Relaxed structures from a DFT study of N on O's site next to a vacancy of O in ZnO (P63mc)

They can include metastable forms, forms that only their symmetry keeps from distorting, and reference structures, such as a clean host or a free molecule. Many lattices were held, and may come from another functional. Learned potentials proposed many of the starting structures, and made any amorphous part.

A supercell with the defect (1 N, 68 O and 70 Zn atoms, charge -1), relaxed in r2SCAN:
139
Lattice="0 11.2078 -5.2115 8.0885 -8.4059 -5.2115 -8.0885 -8.4059 -5.2115" pbc="T T T"
O -0.008 -9.326 -13.652
O 0.013 -3.758 -13.715
Zn 0.001 -1.906 -13.058
Zn 3.235 -1.893 -13.077
Zn 0.004 -7.453 -13.049
Zn -1.607 -4.661 -13.044
Zn 1.619 -4.668 -13.027
Zn -3.24 -1.869 -13.023
O -3.244 -7.478 -11.069
O -0.007 -7.465 -11.062
O 3.228 -7.465 -11.061
O -1.626 -4.662 -11.06
O 1.616 -4.664 -11.053
O -0.006 -1.877 -11.069
O 3.239 -1.869 -11.084
O 1.617 0.936 -11.06
O 4.865 0.936 -11.055
O 0.023 -13.165 -11.041
O -1.616 -10.303 -11.047
O 1.61 -10.274 -11.041
O -3.258 -1.85 -11.043
O -1.623 0.927 -11.049
O -4.914 1.002 -11.037
Zn 0.221 -15.094 -10.509
Zn -6.487 2.137 -10.506
Zn -1.587 -12.189 -10.431
Zn 1.609 -12.153 -10.432
Zn -0.013 -9.336 -10.428
Zn -1.645 -6.538 -10.423
Zn 1.607 -6.535 -10.424
Zn -3.261 -3.737 -10.416
Zn -0.011 -3.739 -10.417
Zn 3.24 -3.728 -10.432
Zn -4.876 -0.88 -10.431
Zn -1.621 -0.943 -10.42
Zn 1.615 -0.94 -10.449
Zn 4.852 -0.937 -10.429
Zn -3.244 1.868 -10.426
Zn -0.005 1.87 -10.431
Zn 3.239 1.871 -10.439
Zn 6.483 1.876 -10.425
O -1.612 -12.16 -8.45
O 4.853 -6.536 -8.455
O 3.237 -3.734 -8.451
O 1.62 -0.944 -8.47
O 4.852 -0.939 -8.453
O -6.478 1.889 -8.497
O 0.002 1.873 -8.457
O 3.235 1.866 -8.472
O -4.87 4.653 -8.512
O 1.62 4.673 -8.454
O 4.855 4.674 -8.451
O 1.61 -12.146 -8.446
O -3.21 -9.362 -8.435
O 0.006 -9.342 -8.449
O 3.234 -9.338 -8.448
N -4.897 -6.561 -8.375
O -1.6 -6.549 -8.446
O 1.623 -6.535 -8.446
O -6.477 -3.701 -8.431
O -3.235 -3.707 -8.439
O -0.006 -3.737 -8.442
O 6.486 -3.745 -8.445
O -4.856 -0.915 -8.446
O -1.609 -0.929 -8.441
O -3.23 1.863 -8.439
O 6.461 1.872 -8.449
O -1.609 4.672 -8.441
Zn -3.247 3.746 -7.855
Zn -1.607 -10.29 -7.821
Zn 1.617 -10.282 -7.828
Zn 4.847 -10.283 -7.821
Zn -4.855 -10.241 -7.814
Zn 0 -7.474 -7.821
Zn 3.24 -7.469 -7.823
Zn -3.289 -7.446 -7.825
Zn -4.853 -4.726 -7.824
Zn -1.641 -4.683 -7.828
Zn 1.613 -4.664 -7.817
Zn 4.861 -4.666 -7.825
Zn -6.472 -1.852 -7.812
Zn -3.241 -1.855 -7.816
Zn 0.006 -1.867 -7.808
Zn 3.234 -1.864 -7.809
Zn 6.471 -1.874 -7.816
Zn -1.609 0.94 -7.814
Zn 1.62 0.93 -7.835
Zn 4.844 0.937 -7.815
Zn -4.874 0.955 -7.84
Zn 0.007 3.735 -7.81
Zn 3.237 3.728 -7.822
Zn -1.613 6.535 -7.808
Zn 1.623 6.537 -7.81
O 1.612 0.927 -5.882
O -3.232 3.747 -5.859
O 3.235 3.725 -5.861
O -3.267 -7.471 -5.799
O -0.002 -7.467 -5.838
O 3.257 -7.463 -5.844
O 6.53 -7.459 -5.831
O -4.871 -4.701 -5.797
O -1.613 -4.669 -5.843
O 1.624 -4.667 -5.839
O 4.854 -4.671 -5.845
O -3.239 -1.875 -5.832
O 0.011 -1.865 -5.833
O 3.233 -1.864 -5.832
O -1.611 0.936 -5.834
O 0.01 3.73 -5.831
O 1.618 6.54 -5.835
O -1.599 6.554 -5.83
O 0.043 9.388 -5.826
Zn -5.019 -6.637 -5.332
Zn -1.644 -6.54 -5.218
Zn 1.625 -6.538 -5.219
Zn 4.896 -6.538 -5.217
Zn -3.25 -3.762 -5.219
Zn 0.001 -3.737 -5.21
Zn 3.243 -3.732 -5.202
Zn -4.854 -0.93 -5.218
Zn -1.615 -0.937 -5.213
Zn 1.625 -0.905 -5.184
Zn 4.858 -0.926 -5.197
Zn -3.232 1.874 -5.227
Zn 0.029 1.855 -5.187
Zn -1.605 4.674 -5.217
Zn 1.639 4.661 -5.194
Zn 0.022 7.512 -5.208
Zn 3.211 1.851 -5.094
O -3.23 -3.742 -3.233
O 0.001 -3.739 -3.23
O 3.236 -3.721 -3.223
O -1.628 -0.942 -3.234
O 1.59 -0.929 -3.209
O -0.006 1.838 -3.213
Zn -0.009 -1.872 -2.597
Zn -1.623 0.927 -2.602
Zn 0.03 3.711 -2.607
Zn 1.647 0.948 -2.477
